Relaxed structures from a DFT study of an adatom of In on free-standing monolayer 1T-SnS2

They can include metastable forms and reference structures, such as a clean host or a free molecule. Learned potentials proposed many of the starting structures, and made any amorphous part.

A slab (InS72Sn36, charge +2, net moment 1 μB), relaxed in r2SCAN+rVV10:
109
Lattice="21.931 0 0 -10.9655 18.9928 0 0 0 19" pbc="T T F"
S 7.325 4.221 7.238
S 10.951 4.221 7.238
S 3.717 4.254 7.181
S 14.558 4.255 7.181
S 5.492 7.396 7.238
S 9.138 7.385 7.237
S 12.784 7.396 7.238
S 7.305 10.537 7.24
S 10.971 10.537 7.24
S 9.138 13.642 7.186
S 1.803 1.074 7.282
S 5.48 1.051 7.261
S 9.138 1.05 7.266
S 12.798 1.051 7.26
S 16.475 1.073 7.283
S 20.104 1.052 7.338
S 0.006 4.186 7.28
S 18.27 4.186 7.28
S -1.827 7.363 7.278
S 1.824 7.382 7.259
S 16.452 7.382 7.258
S -3.651 10.546 7.281
S -0.003 10.546 7.282
S 3.653 10.552 7.266
S 14.623 10.551 7.265
S -5.484 13.72 7.284
S -1.827 13.716 7.29
S 1.83 13.721 7.284
S 5.484 13.72 7.263
S 12.793 13.719 7.263
S -7.328 16.891 7.283
S -3.66 16.879 7.284
S 0.006 16.879 7.284
S 3.675 16.891 7.282
S 7.343 16.892 7.286
S 10.935 16.891 7.286
Sn 1.962 3.241 8.61
Sn 16.313 3.241 8.609
Sn 9.138 15.668 8.615
Sn -1.828 3.202 8.728
Sn 5.526 3.171 8.703
Sn 9.138 3.165 8.721
Sn 12.75 3.17 8.703
Sn 7.32 6.335 8.709
Sn 10.957 6.335 8.709
Sn -3.667 6.354 8.737
Sn 0.012 6.355 8.739
Sn 3.683 6.363 8.703
Sn 14.594 6.363 8.702
Sn -5.483 9.505 8.737
Sn 1.829 9.505 8.737
Sn 5.484 9.494 8.721
Sn 9.138 9.484 8.71
Sn 12.793 9.494 8.721
Sn 7.294 12.619 8.706
Sn 10.982 12.619 8.706
Sn -7.301 12.653 8.739
Sn 3.647 12.653 8.739
Sn -9.121 15.802 8.743
Sn 5.467 15.802 8.743
Sn -10.931 18.972 8.731
Sn -7.281 18.989 8.742
Sn -3.645 18.987 8.739
Sn -0.009 18.987 8.738
Sn 3.627 18.989 8.741
Sn 7.278 18.972 8.732
Sn -1.827 9.503 8.751
Sn -3.652 12.661 8.755
Sn -0.002 12.661 8.756
Sn -5.474 15.82 8.754
Sn -1.827 15.822 8.757
Sn 1.82 15.821 8.753
S 3.639 2.137 10.162
S 7.308 2.112 10.195
S 10.969 2.112 10.195
S 14.638 2.137 10.162
S 1.843 5.246 10.161
S 16.434 5.245 10.161
S -1.828 5.257 10.203
S 5.48 5.272 10.168
S 9.138 5.275 10.182
S 12.797 5.272 10.167
S -3.658 8.43 10.213
S 0.004 8.43 10.213
S 3.657 8.435 10.195
S 7.312 8.438 10.182
S 10.965 8.438 10.182
S 14.62 8.435 10.194
S -5.485 11.602 10.214
S -1.827 11.6 10.223
S 1.831 11.602 10.215
S 5.487 11.605 10.197
S 9.138 11.608 10.17
S 12.79 11.605 10.197
S -7.319 14.771 10.217
S -3.658 14.771 10.225
S 0.004 14.772 10.225
S 3.665 14.771 10.217
S 7.343 14.771 10.166
S 10.934 14.771 10.166
S -9.152 17.945 10.208
S -5.488 17.943 10.216
S -1.827 17.94 10.215
S 1.834 17.943 10.215
S 5.499 17.946 10.208
S -0.017 2.1 10.27
S 18.295 2.099 10.272
S 9.14 17.96 10.277
In 20.105 1.061 11.819

A slab (InS72Sn36, charge +2, net moment 1 μB), relaxed in r2SCAN+rVV10:
109
Lattice="21.931 0 0 -10.9655 18.9928 0 0 0 19" pbc="T T F"
S 1.881 1.084 7.205
S 5.518 1.08 7.231
S 16.414 1.079 7.218
S 20.054 1.083 7.198
S 3.696 4.237 7.227
S 14.595 4.235 7.248
S 18.237 4.238 7.215
S -1.823 7.365 7.25
S -3.662 10.55 7.245
S 0.002 10.544 7.238
S 3.664 10.548 7.249
S -1.835 13.722 7.241
S 1.836 13.721 7.241
S 9.144 13.674 7.231
S 12.789 13.674 7.232
S 10.967 16.821 7.207
S 0 16.89 7.248
S 9.143 1.063 7.261
S 12.786 1.064 7.255
S 0.003 4.163 7.29
S 7.334 4.234 7.259
S 10.964 4.227 7.272
S 1.827 7.365 7.255
S 5.495 7.388 7.261
S 9.143 7.383 7.275
S 12.786 7.384 7.271
S 16.436 7.389 7.251
S 7.316 10.542 7.263
S 10.966 10.525 7.26
S 14.615 10.544 7.26
S -5.501 13.731 7.262
S 5.502 13.73 7.26
S -7.359 16.91 7.301
S -3.676 16.891 7.262
S 3.677 16.889 7.256
S 7.362 16.909 7.294
Sn 0 -0.001 8.448
Sn 3.746 0.05 8.681
Sn 7.343 0.002 8.727
Sn 10.966 0 8.724
Sn 14.589 0.002 8.717
Sn 18.186 0.051 8.67
Sn 1.916 3.218 8.676
Sn 5.534 3.195 8.713
Sn 9.153 3.171 8.74
Sn 12.778 3.171 8.734
Sn 16.396 3.196 8.698
Sn 20.014 3.219 8.667
Sn 7.323 6.34 8.741
Sn 14.608 6.341 8.732
Sn -3.673 6.358 8.712
Sn 0.001 6.35 8.732
Sn 3.674 6.358 8.722
Sn -5.482 9.497 8.72
Sn -1.826 9.503 8.706
Sn 1.828 9.504 8.71
Sn 5.484 9.496 8.727
Sn 9.136 9.48 8.742
Sn 12.796 9.48 8.74
Sn -7.295 12.632 8.727
Sn 7.297 12.632 8.726
Sn 10.966 12.602 8.715
Sn -3.648 12.659 8.712
Sn 0.001 12.662 8.703
Sn 3.65 12.659 8.713
Sn 9.137 15.724 8.68
Sn 12.795 15.723 8.682
Sn -5.465 15.817 8.744
Sn -1.821 15.823 8.714
Sn 1.823 15.823 8.711
Sn 5.467 15.818 8.739
Sn 10.966 6.331 8.752
S -0.002 2.048 10.139
S -9.194 17.971 10.145
S 9.193 17.972 10.141
S 3.652 2.11 10.168
S 7.306 2.107 10.197
S 10.968 2.101 10.205
S 14.629 2.107 10.185
S 18.278 2.111 10.156
S -1.833 5.254 10.176
S 1.831 5.255 10.182
S 5.476 5.274 10.195
S 9.135 5.273 10.215
S 12.8 5.273 10.21
S 16.456 5.272 10.183
S -3.646 8.443 10.184
S -0.001 8.442 10.185
S 3.646 8.445 10.191
S 7.303 8.446 10.209
S 10.967 8.445 10.215
S 14.631 8.444 10.203
S -5.473 11.61 10.192
S -1.823 11.607 10.174
S 1.824 11.608 10.176
S 5.475 11.612 10.194
S 9.137 11.613 10.198
S 12.795 11.612 10.197
S -7.33 14.778 10.191
S -3.651 14.77 10.193
S 0.002 14.768 10.177
S 3.654 14.772 10.19
S 7.331 14.78 10.188
S 10.966 14.776 10.171
S -1.826 17.928 10.193
S 1.831 17.929 10.189
S -5.498 17.952 10.19
S 5.5 17.955 10.181
In 0 0.003 11.802

A slab (InS72Sn36, net moment 1 μB), relaxed in r2SCAN+rVV10:
109
Lattice="21.931 0 0 -10.9655 18.9928 0 0 0 19" pbc="T T F"
S 9.137 1.045 7.038
S 1.834 1.053 7.019
S 5.486 1.055 7.036
S 12.789 1.054 7.032
S 16.442 1.051 7.015
S 20.104 1.055 7.012
S 0.001 4.228 7.017
S 3.687 4.239 7.009
S 7.308 4.224 7.026
S 10.965 4.223 7.022
S 14.588 4.239 7.002
S 18.276 4.227 7.014
S -1.826 7.375 7.038
S 1.829 7.39 7.036
S 5.484 7.384 7.027
S 9.136 7.386 7.022
S 12.79 7.385 7.021
S 16.447 7.39 7.029
S -3.659 10.558 7.044
S 0.006 10.557 7.048
S 3.646 10.557 7.04
S 7.312 10.551 7.026
S 10.962 10.551 7.023
S 14.629 10.558 7.034
S -5.481 13.712 7.046
S 1.825 13.71 7.048
S 5.48 13.714 7.035
S 9.137 13.681 7.006
S 12.795 13.715 7.033
S -7.32 16.889 7.041
S -3.648 16.885 7.048
S -0.007 16.884 7.047
S 3.665 16.888 7.04
S 7.305 16.879 7.017
S 10.971 16.879 7.018
S -1.827 13.718 7.053
Sn -1.828 3.188 8.44
Sn -10.946 18.982 8.442
Sn 7.291 18.982 8.44
Sn 3.667 0 8.503
Sn 7.314 -0.001 8.51
Sn 10.961 -0.001 8.508
Sn 14.608 0 8.499
Sn 1.876 3.194 8.459
Sn 5.498 3.168 8.496
Sn 9.138 3.166 8.498
Sn 12.777 3.168 8.489
Sn 16.399 3.194 8.452
Sn -3.662 6.342 8.497
Sn 0.006 6.342 8.501
Sn 3.665 6.343 8.496
Sn 7.313 6.333 8.493
Sn 10.962 6.333 8.489
Sn 14.61 6.343 8.487
Sn -5.484 9.501 8.504
Sn -1.828 9.5 8.512
Sn 1.828 9.501 8.51
Sn 5.483 9.496 8.501
Sn 9.138 9.493 8.491
Sn 12.793 9.496 8.495
Sn 7.305 12.647 8.493
Sn 10.971 12.647 8.492
Sn -7.307 12.66 8.506
Sn -3.654 12.663 8.517
Sn -0.001 12.663 8.519
Sn 3.652 12.66 8.51
Sn -9.132 15.817 8.501
Sn -5.48 15.826 8.515
Sn -1.828 15.826 8.519
Sn 1.825 15.826 8.514
Sn 5.476 15.817 8.501
Sn 9.138 15.77 8.457
S 18.303 2.095 9.947
S 9.137 17.971 9.95
S -0.03 2.094 9.951
S 3.661 2.112 9.96
S 7.304 2.111 9.971
S 10.974 2.111 9.968
S 14.615 2.114 9.953
S -1.829 5.254 9.951
S 1.831 5.28 9.959
S 5.483 5.276 9.96
S 9.139 5.285 9.961
S 12.793 5.276 9.953
S 16.443 5.28 9.952
S -3.665 8.431 9.975
S 0.007 8.431 9.978
S 3.651 8.435 9.972
S 7.319 8.437 9.963
S 10.958 8.437 9.959
S 14.624 8.434 9.965
S -5.485 11.605 9.978
S -1.829 11.611 9.985
S 1.829 11.606 9.982
S 5.487 11.614 9.971
S 9.138 11.606 9.957
S 12.789 11.612 9.967
S -7.324 14.769 9.978
S -3.652 14.769 9.986
S -0.004 14.77 9.987
S 3.669 14.771 9.979
S 7.309 14.766 9.957
S 10.966 14.766 9.957
S -9.158 17.949 9.954
S -1.827 17.94 9.981
S 5.502 17.95 9.952
S -5.488 17.95 9.98
S 1.833 17.951 9.977
In 20.099 1.056 11.998

A slab (InS72Sn36, net moment 1 μB), relaxed in r2SCAN+rVV10:
109
Lattice="21.931 0 0 -10.9655 18.9928 0 0 0 19" pbc="T T F"
S 1.878 1.083 6.987
S 5.495 1.072 7.033
S 16.436 1.073 7.032
S 20.054 1.085 6.986
S 3.677 4.226 7.032
S 18.257 4.225 7.035
S 9.146 13.697 7.031
S 12.788 13.697 7.033
S 10.966 16.825 6.984
S 9.152 1.062 7.061
S 12.781 1.062 7.061
S 0.001 4.212 7.054
S 7.325 4.229 7.053
S 10.967 4.216 7.063
S 14.61 4.229 7.055
S -1.817 7.391 7.064
S 1.82 7.391 7.063
S 5.495 7.396 7.062
S 9.135 7.39 7.063
S 12.8 7.39 7.064
S 16.439 7.396 7.064
S 0.001 10.544 7.071
S 7.309 10.537 7.061
S 10.967 10.537 7.054
S 14.625 10.538 7.063
S -3.655 10.551 7.072
S 3.656 10.55 7.07
S -5.474 13.723 7.064
S -1.834 13.721 7.071
S 1.834 13.721 7.069
S 5.475 13.723 7.061
S -7.317 16.889 7.055
S -3.656 16.873 7.062
S 0 16.884 7.069
S 3.656 16.873 7.061
S 7.316 16.886 7.05
Sn -0.001 0 8.327
Sn 3.69 0.021 8.48
Sn 7.323 0.002 8.522
Sn 10.966 0.001 8.534
Sn 14.61 0.002 8.521
Sn 18.241 0.02 8.474
Sn 1.863 3.187 8.474
Sn 5.506 3.179 8.508
Sn 9.145 3.168 8.53
Sn 12.79 3.168 8.531
Sn 16.429 3.178 8.511
Sn 20.07 3.186 8.48
Sn -3.66 6.341 8.526
Sn 0.001 6.339 8.529
Sn 3.664 6.341 8.525
Sn 7.317 6.336 8.53
Sn 10.967 6.332 8.534
Sn 14.618 6.335 8.532
Sn -5.481 9.497 8.536
Sn -1.826 9.499 8.537
Sn 1.829 9.499 8.536
Sn 5.484 9.497 8.535
Sn 9.138 9.492 8.53
Sn 12.796 9.492 8.531
Sn 10.967 12.638 8.509
Sn -7.304 12.651 8.526
Sn -3.652 12.661 8.537
Sn 0.001 12.663 8.539
Sn 3.654 12.661 8.534
Sn 7.306 12.651 8.522
Sn -5.475 15.824 8.528
Sn -1.825 15.827 8.535
Sn 1.826 15.827 8.534
Sn 5.476 15.824 8.528
Sn 9.137 15.787 8.472
Sn 12.794 15.787 8.475
S 0.002 2.084 9.929
S -9.16 17.949 9.929
S 9.159 17.949 9.926
S 3.646 2.107 9.959
S 7.306 2.121 9.99
S 10.967 2.11 10
S 14.627 2.12 9.991
S 18.286 2.105 9.96
S 1.821 5.25 9.981
S -1.817 5.251 9.983
S 5.491 5.266 9.991
S 9.132 5.272 10
S 12.802 5.272 10.001
S 16.444 5.267 9.993
S -3.653 8.446 10.003
S 0.002 8.436 10.003
S 3.656 8.446 10.002
S 7.311 8.442 10
S 14.623 8.442 10.002
S 10.967 8.451 10
S -5.477 11.606 10.003
S -1.833 11.603 10.007
S 1.836 11.603 10.006
S 5.48 11.605 10.001
S 9.15 11.607 9.99
S 12.783 11.607 9.992
S -7.327 14.793 9.981
S -3.659 14.777 10.003
S 0.001 14.782 10.005
S 3.661 14.776 10.001
S 7.329 14.792 9.979
S 10.966 14.783 9.957
S -5.507 17.943 9.982
S -1.824 17.936 10.001
S 1.825 17.936 10
S 5.509 17.944 9.98
In 21.927 -0.001 12.016

A slab (InS72Sn36, net moment 1 μB), relaxed in r2SCAN+rVV10:
109
Lattice="21.931 0 0 -10.9655 18.9928 0 0 0 19" pbc="T T F"
S 1.842 1.081 6.979
S 5.515 1.073 7.023
S 16.412 1.071 7.022
S 20.085 1.081 6.98
S -0.002 4.197 7.046
S 3.677 4.236 7.03
S 7.321 4.221 7.048
S 14.606 4.219 7.044
S 18.253 4.234 7.027
S 10.962 10.528 7.05
S 9.124 13.694 7.029
S 12.8 13.694 7.025
S 10.963 16.846 6.988
S -7.322 16.87 7.039
S 7.316 16.869 7.042
S 9.135 1.059 7.052
S 12.792 1.059 7.051
S 10.963 4.223 7.056
S -1.837 7.387 7.055
S 1.835 7.388 7.059
S 5.478 7.394 7.06
S 9.143 7.389 7.059
S 12.782 7.388 7.055
S 16.45 7.392 7.052
S -3.657 10.542 7.059
S 0 10.549 7.064
S 3.653 10.542 7.067
S 7.307 10.545 7.062
S 14.619 10.545 7.054
S -5.493 13.719 7.052
S -1.822 13.718 7.06
S 1.82 13.718 7.064
S 5.488 13.719 7.06
S -3.656 16.882 7.051
S -0.002 16.872 7.058
S 3.654 16.881 7.055
Sn -0.002 0.003 8.329
Sn 3.692 0.021 8.465
Sn 7.321 0 8.513
Sn 10.963 -0.001 8.524
Sn 14.605 -0.001 8.513
Sn 18.235 0.02 8.465
Sn 1.863 3.187 8.472
Sn 5.503 3.177 8.504
Sn 9.143 3.167 8.523
Sn 12.785 3.167 8.521
Sn 16.424 3.177 8.501
Sn 20.066 3.185 8.473
Sn -0.001 6.335 8.523
Sn 3.661 6.341 8.522
Sn 7.314 6.334 8.528
Sn 10.964 6.33 8.528
Sn 14.614 6.334 8.52
Sn 18.267 6.34 8.516
Sn -1.829 9.497 8.527
Sn 1.825 9.497 8.532
Sn 5.481 9.496 8.534
Sn 9.135 9.489 8.528
Sn 12.792 9.489 8.524
Sn 16.446 9.495 8.524
Sn 7.302 12.649 8.523
Sn 10.963 12.637 8.506
Sn 14.625 12.649 8.515
Sn -3.655 12.66 8.524
Sn -0.002 12.66 8.531
Sn 3.65 12.66 8.533
Sn -5.477 15.824 8.515
Sn -1.827 15.824 8.524
Sn 1.822 15.824 8.527
Sn 5.473 15.823 8.521
Sn 9.133 15.784 8.469
Sn 12.795 15.784 8.466
S -0.002 2.061 9.922
S -9.187 17.953 9.917
S 9.183 17.955 9.918
S 3.647 2.12 9.956
S 7.304 2.108 9.981
S 10.965 2.117 9.993
S 14.623 2.108 9.979
S 18.281 2.119 9.955
S -1.841 5.25 9.976
S 1.837 5.25 9.978
S 5.472 5.265 9.987
S 9.144 5.27 9.995
S 12.786 5.271 9.992
S 16.455 5.267 9.981
S -3.656 8.436 9.992
S -0.003 8.442 9.997
S 3.651 8.437 9.999
S 7.31 8.448 10
S 10.965 8.441 9.994
S 14.62 8.448 9.992
S -5.494 11.604 9.992
S -1.825 11.602 9.996
S 1.818 11.602 10.001
S 5.491 11.606 10.001
S 9.131 11.607 9.989
S 12.798 11.607 9.984
S -7.328 14.781 9.969
S -3.662 14.782 9.991
S -0.003 14.772 9.996
S 3.658 14.784 9.997
S 7.324 14.782 9.975
S 10.965 14.797 9.955
S -5.486 17.941 9.97
S -1.84 17.934 9.991
S 1.836 17.935 9.992
S 5.483 17.942 9.972
In 10.964 18.94 12.021

A slab (InS72Sn36, net moment 1 μB), relaxed in r2SCAN+rVV10:
109
Lattice="21.931 0 0 -10.9655 18.9928 0 0 0 19" pbc="T T F"
S 1.838 1.054 7.015
S 5.491 1.058 7.044
S 12.788 1.057 7.046
S 16.44 1.053 7.017
S 20.104 1.055 7.005
S 0.004 4.23 7.014
S 3.694 4.243 7.017
S 7.314 4.228 7.049
S 10.965 4.227 7.049
S 14.585 4.241 7.017
S 18.274 4.229 7.014
S -1.826 7.377 7.04
S 1.835 7.392 7.043
S 5.491 7.386 7.049
S 12.787 7.385 7.045
S 16.444 7.391 7.039
S 7.315 10.548 7.049
S 10.961 10.547 7.046
S 14.627 10.556 7.048
S 5.482 13.711 7.047
S 9.138 13.676 7.018
S 12.795 13.711 7.041
S -7.318 16.889 7.041
S 3.665 16.888 7.047
S 7.304 16.876 7.018
S 10.972 16.876 7.015
S 9.14 1.049 7.055
S 9.139 7.387 7.053
S -3.66 10.558 7.05
S 0.009 10.558 7.053
S 3.651 10.556 7.055
S -5.48 13.71 7.051
S -1.825 13.719 7.058
S 1.829 13.71 7.057
S -3.645 16.887 7.054
S -0.005 16.886 7.057
Sn -1.827 3.189 8.433
Sn -10.945 18.982 8.434
Sn 7.292 18.982 8.436
Sn 3.669 0 8.502
Sn 7.315 -0.001 8.52
Sn 10.963 -0.001 8.522
Sn 14.609 0 8.506
Sn 1.878 3.195 8.457
Sn 5.5 3.169 8.509
Sn 9.139 3.167 8.523
Sn 12.779 3.169 8.509
Sn 16.4 3.195 8.457
Sn -3.66 6.343 8.499
Sn 0.007 6.343 8.501
Sn 3.667 6.344 8.508
Sn 7.315 6.334 8.521
Sn 10.963 6.334 8.52
Sn 14.612 6.344 8.505
Sn -5.482 9.501 8.514
Sn -1.826 9.5 8.515
Sn 1.829 9.501 8.519
Sn 5.484 9.497 8.523
Sn 9.139 9.493 8.521
Sn 12.794 9.497 8.518
Sn 7.306 12.648 8.51
Sn 10.972 12.648 8.507
Sn -7.306 12.66 8.515
Sn -3.653 12.663 8.521
Sn 0 12.663 8.525
Sn 3.653 12.66 8.522
Sn -9.13 15.817 8.501
Sn -5.479 15.826 8.517
Sn -1.826 15.827 8.525
Sn 1.826 15.826 8.523
Sn 5.477 15.817 8.507
Sn 9.139 15.771 8.459
S -0.03 2.093 9.944
S 18.308 2.094 9.944
S -1.827 5.252 9.949
S 9.14 17.974 9.945
S 3.657 2.111 9.963
S 7.302 2.108 9.987
S 10.976 2.108 9.988
S 14.621 2.112 9.964
S 1.829 5.278 9.962
S 5.48 5.274 9.979
S 9.14 5.284 9.99
S 12.799 5.275 9.977
S 16.449 5.279 9.96
S -3.661 8.43 9.98
S 0.007 8.429 9.982
S 3.648 8.435 9.987
S 7.318 8.438 9.99
S 10.962 8.439 9.988
S 14.63 8.436 9.982
S -5.482 11.607 9.986
S -1.828 11.611 9.99
S 1.828 11.607 9.991
S 5.486 11.617 9.989
S 9.14 11.612 9.978
S 12.793 11.617 9.983
S -7.323 14.773 9.981
S -3.651 14.77 9.99
S -0.004 14.77 9.994
S 3.67 14.773 9.988
S 7.312 14.772 9.965
S 10.969 14.771 9.962
S -5.489 17.949 9.983
S -1.827 17.938 9.991
S -9.158 17.95 9.95
S 1.836 17.95 9.988
S 5.506 17.952 9.954
In 20.104 1.056 11.995

A slab (InS72Sn36, charge +1), relaxed in r2SCAN+rVV10:
109
Lattice="21.931 0 0 -10.9655 18.9928 0 0 0 19" pbc="T T F"
S 1.836 1.068 7.001
S 5.485 1.058 7.023
S 9.134 1.061 7.022
S 12.788 1.063 7.001
S 16.448 1.072 6.979
S 20.109 1.053 6.977
S 0.019 4.212 6.984
S 3.686 4.232 6.989
S 7.319 4.224 7.023
S 10.956 4.228 7.02
S 14.592 4.239 6.981
S 18.262 4.215 6.98
S -1.828 7.378 6.99
S 1.837 7.383 6.992
S 5.496 7.387 7.009
S 9.141 7.386 7.026
S 12.784 7.393 7.02
S 16.441 7.389 7.002
S 0 10.55 6.99
S 3.664 10.548 6.994
S 7.317 10.542 7.009
S 10.968 10.544 7.024
S -3.661 10.552 7.005
S 14.615 10.554 7.023
S -5.49 13.721 7.022
S -1.833 13.721 7.003
S 1.83 13.719 6.99
S 5.492 13.713 6.991
S 9.145 13.687 6.988
S 12.793 13.715 7.024
S -7.316 16.887 7.025
S -3.661 16.888 7.022
S -0.002 16.889 7.003
S 3.663 16.889 6.989
S 7.329 16.872 6.983
S 10.96 16.871 7.001
Sn -1.826 3.186 8.403
Sn 1.88 3.195 8.431
Sn 16.399 3.195 8.418
Sn 5.476 15.816 8.45
Sn 9.139 15.769 8.43
Sn -10.946 18.983 8.418
Sn 7.294 18.983 8.403
Sn 3.671 0 8.485
Sn 7.316 -0.001 8.492
Sn 10.962 -0.001 8.475
Sn 14.607 0 8.453
Sn 5.502 3.17 8.484
Sn 9.139 3.167 8.494
Sn 12.777 3.17 8.471
Sn -3.66 6.345 8.455
Sn 0.007 6.345 8.451
Sn 3.669 6.345 8.466
Sn 7.316 6.334 8.492
Sn 10.963 6.334 8.495
Sn 14.61 6.345 8.472
Sn -5.483 9.502 8.477
Sn -1.826 9.502 8.458
Sn 1.83 9.502 8.455
Sn 5.485 9.496 8.473
Sn 9.139 9.492 8.492
Sn 12.793 9.496 8.496
Sn 7.306 12.645 8.465
Sn 10.972 12.645 8.484
Sn -7.306 12.659 8.493
Sn -3.653 12.663 8.476
Sn 0 12.663 8.458
Sn 3.653 12.659 8.454
Sn -9.129 15.816 8.486
Sn -5.477 15.825 8.492
Sn -1.826 15.827 8.476
Sn 1.824 15.825 8.457
S -0.021 2.104 9.917
S 3.641 2.12 9.937
S 10.975 2.106 9.95
S 14.637 2.113 9.917
S 18.295 2.101 9.907
S -1.826 5.254 9.905
S 1.823 5.268 9.919
S 5.475 5.278 9.947
S 12.803 5.271 9.946
S 16.455 5.262 9.918
S -3.647 8.434 9.931
S 0 8.437 9.922
S 3.648 8.444 9.933
S -1.821 11.603 9.931
S 1.828 11.608 9.922
S 5.478 11.614 9.933
S 9.133 11.614 9.947
S -3.649 14.77 9.949
S 0.008 14.77 9.93
S 3.66 14.776 9.921
S 7.316 14.782 9.918
S 10.951 14.782 9.937
S -1.821 17.934 9.949
S 1.839 17.936 9.93
S 5.503 17.949 9.904
S -9.161 17.953 9.934
S 9.135 17.961 9.917
S 7.309 2.109 9.96
S 9.139 5.276 9.963
S 7.305 8.446 9.954
S 10.967 8.443 9.963
S 14.63 8.438 9.951
S -5.475 11.605 9.95
S 12.794 11.61 9.961
S -7.313 14.777 9.96
S -5.486 17.94 9.959
In 20.1 1.058 12.023

A slab (InS72Sn36, charge +1), relaxed in r2SCAN+rVV10:
109
Lattice="21.931 0 0 -10.9655 18.9928 0 0 0 19" pbc="T T F"
S 20.083 1.068 6.94
S 1.863 1.068 6.962
S 5.503 1.068 7.008
S 9.137 1.062 7.024
S 12.782 1.062 7.002
S 16.429 1.067 6.964
S 0.008 4.204 6.995
S 3.682 4.228 6.997
S 7.323 4.228 7.027
S 10.959 4.228 7.026
S 14.602 4.232 6.995
S 18.257 4.232 6.964
S -1.826 7.383 6.99
S 1.835 7.379 7.001
S 5.494 7.386 7.022
S 9.14 7.385 7.036
S 12.785 7.389 7.026
S 16.438 7.393 7.001
S 3.664 10.548 7.006
S 7.317 10.543 7.021
S 10.966 10.537 7.026
S 14.615 10.55 7.023
S -3.661 10.555 7.007
S 0.001 10.551 6.997
S -5.491 13.723 7.024
S -1.834 13.722 7.009
S 1.829 13.718 6.998
S 5.493 13.715 7.001
S 9.145 13.691 6.997
S 12.793 13.694 7.007
S 10.973 16.847 6.963
S -7.321 16.89 7.028
S -3.664 16.888 7.025
S -0.006 16.887 7.008
S 3.659 16.884 6.991
S 7.33 16.886 6.995
Sn 0.001 0 8.308
Sn 18.239 0.019 8.411
Sn 1.863 3.188 8.435
Sn 16.426 3.179 8.438
Sn 20.069 3.189 8.412
Sn 9.137 15.786 8.435
Sn 3.693 0.019 8.451
Sn 7.325 0.002 8.491
Sn 10.966 0.001 8.479
Sn 14.607 0.002 8.451
Sn 5.506 3.179 8.482
Sn 9.145 3.169 8.499
Sn 12.787 3.169 8.477
Sn -3.663 6.343 8.45
Sn 0.001 6.341 8.458
Sn 3.664 6.343 8.476
Sn 7.317 6.336 8.502
Sn 10.966 6.331 8.504
Sn 14.616 6.336 8.476
Sn -5.482 9.497 8.478
Sn -1.827 9.5 8.461
Sn 1.828 9.5 8.464
Sn 5.483 9.497 8.485
Sn 9.138 9.489 8.501
Sn 12.795 9.489 8.498
Sn -7.303 12.649 8.49
Sn 7.305 12.649 8.475
Sn 10.966 12.635 8.48
Sn -3.651 12.661 8.48
Sn 0.001 12.662 8.465
Sn 3.653 12.661 8.464
Sn -5.473 15.823 8.495
Sn -1.824 15.826 8.48
Sn 1.825 15.826 8.462
Sn 5.475 15.823 8.458
Sn 12.796 15.785 8.452
S -0.006 2.071 9.878
S 3.641 2.108 9.928
S 14.633 2.107 9.922
S 18.285 2.106 9.89
S -1.828 5.259 9.908
S 1.821 5.262 9.925
S 16.458 5.268 9.922
S -3.647 8.435 9.931
S -0.001 8.437 9.929
S 3.647 8.442 9.944
S -1.822 11.603 9.936
S 1.828 11.607 9.932
S 5.479 11.615 9.944
S -7.324 14.781 9.949
S 0.006 14.77 9.937
S 3.659 14.776 9.929
S 7.32 14.786 9.925
S 10.961 14.787 9.927
S -5.497 17.946 9.95
S 1.838 17.935 9.932
S 5.498 17.948 9.908
S -9.178 17.962 9.897
S 9.17 17.963 9.878
S 7.306 2.109 9.96
S 10.974 2.105 9.954
S 5.474 5.274 9.955
S 9.138 5.274 9.97
S 12.803 5.271 9.954
S 7.304 8.446 9.966
S 10.968 8.443 9.97
S 14.63 8.438 9.953
S -5.477 11.606 9.952
S 9.136 11.616 9.954
S 12.793 11.612 9.958
S -3.653 14.771 9.954
S -1.824 17.934 9.953
In 21.921 0.003 12.06
